Relaxed structures: R-3m Ba3P2O8(0001) on P-3m1 Tm2O2S(0001)

3 cells of Ba3P2O8(0001) on 7 of Tm2O2S(0001), with [1-100] along [5-4-10]; the film is strained by +1.5% and +1.5% in the plane and −0.8% along its normal. The learned potential PET-MAD placed the film on the substrate, for up to three pairs of terminations. DFT then relaxed up to 6 Å on each side of the interface, with the rest of the substrate held and the rest of the film rigid, and the same atoms of each slab alone.

The interface (27 Ba, 114 O, 18 P, 21 S and 42 Tm atoms), relaxed in r2SCAN+rVV10:
222
Lattice="-1.8527 9.627 0 -7.4109 -6.418 0 0 0 53.76" pbc="T T F"
O -7.411 -4.278 7.086
O -5.559 -1.069 7.086
O -1.853 -1.069 7.086
O -7.411 2.14 7.086
O -3.706 2.14 7.086
O -5.559 5.349 7.086
O -1.853 5.349 7.086
Tm -7.412 -2.139 7.707
Tm -3.707 -2.139 7.707
Tm -5.56 1.07 7.707
Tm -1.854 1.07 7.707
Tm -7.412 4.279 7.707
Tm -3.707 4.279 7.707
Tm -1.854 7.488 7.707
S -5.559 -3.208 9.606
S -7.412 0.001 9.606
S -3.707 0.001 9.606
S -0.001 0.001 9.606
S -5.559 3.21 9.606
S -1.854 3.21 9.606
S -3.707 6.419 9.606
Tm -7.413 -4.279 11.495
Tm -5.56 -1.07 11.495
Tm -1.855 -1.07 11.495
Tm -7.413 2.139 11.495
Tm -3.708 2.139 11.495
Tm -5.56 5.348 11.495
Tm -1.855 5.348 11.495
O -7.411 -2.139 12.115
O -3.705 -2.139 12.115
O -5.558 1.07 12.115
O -1.853 1.07 12.115
O -7.411 4.279 12.115
O -3.705 4.279 12.115
O -1.853 7.488 12.115
O -7.411 -4.279 13.789
O -5.558 -1.07 13.789
O -1.853 -1.07 13.789
O -7.411 2.139 13.789
O -3.705 2.139 13.789
O -5.558 5.348 13.789
O -1.853 5.348 13.789
Tm -7.411 -2.139 14.353
Tm -3.705 -2.139 14.353
Tm -5.558 1.07 14.353
Tm -1.853 1.07 14.353
Tm -7.411 4.279 14.353
Tm -3.705 4.279 14.353
Tm -1.853 7.488 14.353
S -5.558 -3.209 16.189
S -7.411 0 16.189
S -3.705 0 16.189
S 0 0 16.189
S -5.558 3.209 16.189
S -1.853 3.209 16.189
S -3.705 6.418 16.189
Tm -7.411 -4.279 18.024
Tm -5.558 -1.07 18.024
Tm -1.853 -1.07 18.024
Tm -7.411 2.139 18.024
Tm -3.705 2.139 18.024
Tm -5.558 5.348 18.024
Tm -1.853 5.348 18.024
O -7.411 -2.139 18.589
O -3.705 -2.139 18.589
O -5.558 1.07 18.589
O -1.853 1.07 18.589
O -7.411 4.279 18.589
O -3.705 4.279 18.589
O -1.853 7.488 18.589
O -7.41 -4.279 20.249
O -5.552 -1.074 20.266
O -1.856 -1.089 20.268
O -7.417 2.137 20.267
O -3.704 2.146 20.267
O -5.539 5.355 20.269
O -1.867 5.361 20.269
Tm -3.703 -2.153 20.843
Tm -7.414 -2.146 20.823
Tm -5.558 1.069 20.814
Tm -1.844 1.069 20.823
Tm -7.414 4.285 20.823
Tm -3.694 4.287 20.843
Tm -1.865 7.493 20.843
S -3.662 -0.05 22.629
S -7.473 -0.012 22.629
S -5.535 3.27 22.628
S -5.56 -3.246 22.667
S -0.03 0.021 22.668
S -1.817 3.224 22.667
S -3.703 6.418 22.911
Tm -5.608 -1.035 24.283
Tm -3.709 2.076 24.281
Tm -7.354 2.167 24.282
Tm -7.408 -4.279 24.484
Tm -1.907 -1.09 24.879
Tm -5.507 5.306 24.871
Tm -1.838 5.407 24.872
O -5.557 1.07 24.961
O -7.342 -2.138 25.171
O -3.926 -2.08 25.172
O -1.886 1.127 25.177
O -3.643 4.052 25.169
O -7.439 4.221 25.174
O -1.685 7.651 25.172
O -4.959 5.659 27.127
O -2.417 5.697 27.127
O -3.721 7.878 27.134
Ba -5.221 -2.076 27.61
Ba -8.421 2.345 27.619
Ba -2.99 2.907 27.607
P -3.698 6.409 27.66
O -4.206 0.481 28.249
O -5.997 -4.668 28.326
O -7.77 -2.889 28.294
O -6.712 0.189 28.263
O -1.012 1.104 28.32
O -5.712 2.505 28.267
P -7.4 -4.284 28.848
P -5.54 1.056 28.788
O -3.701 6.403 29.199
Ba -8.251 -0.996 30.093
Ba -2.425 -0.273 30.088
Ba -5.935 4.445 30.081
O -4.714 -2.218 30.212
O -8.803 1.974 30.209
O -3.115 3.419 30.21
O -5.528 1.048 30.322
O -7.411 -4.259 30.375
P -4.88 -2.165 31.743
P -8.666 2.095 31.739
P -3.08 3.244 31.741
O -6.285 -1.68 32.164
O -2.798 1.784 32.16
O -7.543 3.072 32.153
O -4.604 -3.593 32.303
O -3.786 -1.209 32.309
O -0.776 -0.638 32.304
O -8.382 0.67 32.307
O -4.457 3.712 32.306
O -1.983 4.196 32.306
Ba -7.394 -4.29 32.82
Ba -5.541 1.058 32.82
Ba -3.688 6.406 32.82
Ba -8.011 -1.08 34.533
Ba -2.453 -0.011 34.533
Ba -6.158 4.268 34.533
O -7.084 -6.069 35.069
O -6.008 -3.133 35.068
O -3.53 -2.598 35.071
O -5.231 -0.721 35.069
O -7.235 1.681 35.071
O -4.155 2.215 35.068
O -1.677 2.75 35.071
O -3.379 4.628 35.069
O -2.303 7.564 35.068
P -4.924 -2.151 35.591
P -8.629 2.128 35.591
P -3.071 3.197 35.591
Ba -7.393 -4.291 37.133
O -4.925 -2.151 37.126
O -8.013 -1.082 37.14
O -2.454 -0.012 37.14
Ba -5.54 1.058 37.133
O -8.63 2.127 37.126
O -3.072 3.197 37.126
O -6.16 4.266 37.14
Ba -3.687 6.406 37.133
P -8.012 -1.082 38.676
P -2.454 -0.012 38.676
P -6.159 4.267 38.676
O -5.698 -4.91 39.198
O -7.704 -2.512 39.197
O -2.145 -1.443 39.197
O -6.927 -0.099 39.196
O -3.845 0.439 39.198
O -1.369 0.97 39.196
O -5.851 2.836 39.197
O -5.074 5.249 39.196
O -1.992 5.787 39.198
Ba -4.923 -2.151 39.733
Ba -8.629 2.128 39.733
Ba -3.071 3.197 39.733
Ba -7.393 -4.289 41.446
Ba -5.541 1.059 41.446
Ba -3.688 6.407 41.446
O -4.614 -3.93 41.983
O -6.618 -1.528 41.984
O -3.538 -0.994 41.981
O -1.06 -0.459 41.984
O -8.319 0.349 41.983
O -2.761 1.419 41.983
O -7.243 3.285 41.981
O -4.765 3.82 41.984
O -1.685 4.355 41.981
P -8.012 -1.081 42.493
P -2.454 -0.012 42.493
P -6.159 4.267 42.493
O -7.393 -4.294 44.026
O -8.014 -1.083 44.035
O -2.456 -0.013 44.035
O -5.541 1.054 44.026
O -6.161 4.265 44.035
O -3.688 6.403 44.026
Ba -4.922 -2.149 44.088
Ba -8.627 2.13 44.088
Ba -3.069 3.199 44.088
P -7.393 -4.29 45.57
P -5.54 1.058 45.57
P -3.687 6.407 45.57
O -7.101 -5.713 46.105
O -6.304 -3.325 46.099
O -3.212 -2.756 46.101
O -5.249 -0.365 46.105
O -6.918 1.523 46.101
O -4.451 2.023 46.099
O -1.36 2.592 46.101
O -3.396 4.983 46.105
O -2.599 7.372 46.099
Ba -8.011 -1.083 46.521
Ba -2.453 -0.013 46.521
Ba -6.158 4.266 46.521

The strained slab of R-3m Ba3P2O8(0001) alone (27 Ba, 72 O and 18 P atoms), relaxed in r2SCAN+rVV10:
117
Lattice="-1.8527 9.627 0 -7.4109 -6.418 0 0 0 32" pbc="T T F"
Ba -4.919 -2.152 6.62
Ba -8.624 2.126 6.62
Ba -3.066 3.196 6.619
O -6.016 -4.769 7.015
O -7.664 -2.865 7.013
O -2.106 -1.795 7.015
O -6.636 0.104 7.019
O -4.163 0.58 7.014
O -1.077 1.174 7.017
O -5.812 2.483 7.012
O -4.783 5.452 7.018
O -2.31 5.928 7.013
P -7.389 -4.292 7.548
P -5.536 1.057 7.549
P -3.683 6.404 7.548
Ba -8.01 -1.086 9.045
Ba -2.45 -0.015 9.045
Ba -6.155 4.262 9.045
O -7.388 -4.29 9.092
O -4.916 -2.151 9.099
O -5.532 1.062 9.092
O -8.622 2.128 9.099
O -3.062 3.198 9.099
O -3.679 6.406 9.092
P -4.918 -2.153 10.642
P -8.623 2.126 10.642
P -3.065 3.196 10.642
O -4.638 -3.59 11.151
O -6.303 -1.677 11.15
O -3.814 -1.192 11.153
O -0.744 -0.608 11.151
O -8.343 0.689 11.151
O -2.785 1.759 11.151
O -7.52 3.087 11.153
O -4.45 3.671 11.151
O -1.961 4.157 11.154
Ba -7.389 -4.293 11.685
Ba -5.536 1.056 11.685
Ba -3.683 6.404 11.685
Ba -8.006 -1.083 13.398
Ba -2.448 -0.013 13.398
Ba -6.153 4.266 13.398
O -7.079 -6.071 13.934
O -6.003 -3.135 13.932
O -3.525 -2.6 13.935
O -5.226 -0.723 13.934
O -7.23 1.678 13.935
O -4.15 2.213 13.932
O -1.672 2.748 13.935
O -3.374 4.625 13.934
O -2.297 7.561 13.932
P -4.918 -2.153 14.455
P -8.624 2.125 14.455
P -3.066 3.195 14.455
Ba -7.388 -4.293 15.997
O -4.92 -2.154 15.991
O -8.008 -1.084 16.004
O -2.449 -0.015 16.004
Ba -5.535 1.055 15.997
O -8.625 2.125 15.991
O -3.067 3.195 15.991
O -6.155 4.264 16.004
Ba -3.682 6.404 15.997
P -8.007 -1.084 17.54
P -2.448 -0.014 17.54
P -6.154 4.264 17.54
O -5.692 -4.912 18.062
O -7.698 -2.515 18.062
O -2.14 -1.445 18.062
O -6.922 -0.102 18.06
O -3.84 0.437 18.062
O -1.364 0.968 18.06
O -5.846 2.834 18.062
O -5.069 5.247 18.06
O -1.987 5.785 18.062
Ba -4.918 -2.153 18.598
Ba -8.624 2.125 18.598
Ba -3.066 3.195 18.598
Ba -7.388 -4.292 20.311
Ba -5.535 1.057 20.311
Ba -3.683 6.405 20.311
O -4.609 -3.932 20.847
O -6.613 -1.531 20.848
O -3.533 -0.996 20.846
O -1.055 -0.461 20.848
O -8.314 0.347 20.847
O -2.756 1.417 20.847
O -7.238 3.283 20.846
O -4.76 3.818 20.848
O -1.68 4.352 20.846
P -8.007 -1.084 21.357
P -2.449 -0.014 21.357
P -6.154 4.265 21.357
O -7.388 -4.296 22.89
O -8.009 -1.085 22.899
O -2.451 -0.016 22.899
O -5.535 1.052 22.89
O -6.156 4.263 22.899
O -3.683 6.4 22.89
Ba -4.917 -2.151 22.952
Ba -8.622 2.128 22.952
Ba -3.064 3.197 22.952
P -7.388 -4.292 24.434
P -5.535 1.056 24.434
P -3.682 6.405 24.434
O -7.096 -5.716 24.969
O -6.299 -3.328 24.963
O -3.207 -2.758 24.966
O -5.244 -0.367 24.969
O -6.913 1.521 24.966
O -4.446 2.021 24.963
O -1.355 2.59 24.966
O -3.391 4.981 24.969
O -2.594 7.369 24.963
Ba -8.006 -1.085 25.386
Ba -2.448 -0.015 25.386
Ba -6.153 4.263 25.386
